Relaxed structures from a DFT study of gaseous c-C2H4O; name: ethylene oxide

They can include metastable forms and fragments. An ion may have rearranged or come apart. Learned potentials proposed many of the starting structures.

The neutral form of the molecule with SMILES C1CO1 (2 C, 4 H and 1 O atoms, singlet), relaxed in ωB97X-D3(BJ):
7
pbc="F F F"
C -0.722 -0.046 0.112
C 0.723 0.11 -0.036
O -0.009 -0.761 -0.889
H -1.386 0.731 -0.26
H -1.115 -0.654 0.923
H 1.12 1.002 -0.517
H 1.39 -0.383 0.666

The cation of the molecule with SMILES C1CO1 (2 C, 4 H and 1 O atoms, charge +1, doublet), relaxed in ωB97X-D3(BJ):
7
pbc="F F F"
C -0.721 -0.007 0.162
C 0.722 0.157 0.013
O -0.007 -0.747 -0.877
H -1.421 0.701 -0.285
H -1.14 -0.693 0.901
H 1.143 0.992 -0.55
H 1.423 -0.403 0.636

The anion of the molecule with SMILES C1CO1 (2 C, 4 H and 1 O atoms, charge -1, doublet), relaxed in ωB97X-D3(BJ):
7
pbc="F F F"
C -0.619 -0.159 -0.05
C 0.748 0.388 0.288
O -0.408 -1.012 -1.089
H -1.309 0.69 -0.29
H -1.059 -0.645 0.857
H 1.194 1.058 -0.449
H 1.452 -0.319 0.732

The neutral form of the molecule with SMILES [CH]1CO1 (2 C, 3 H and 1 O atoms, doublet), relaxed in ωB97X-D3(BJ):
6
pbc="F F F"
C 0.826 -0.209 -0.297
C -0.574 0.067 -0.061
O 0.249 -0.783 0.793
H 1.722 0.401 -0.219
H -1.327 -0.464 -0.635
H -0.896 0.988 0.419

The anion of the molecule with SMILES [CH]1CO1 (2 C, 3 H and 1 O atoms, charge -1, singlet), relaxed in ωB97X-D3(BJ):
6
pbc="F F F"
C 0.908 -0.446 -0.293
C -0.477 0.089 -0.141
O -0.044 -0.794 0.863
H 1.577 0.331 0.148
H -1.28 -0.292 -0.788
H -0.685 1.111 0.212
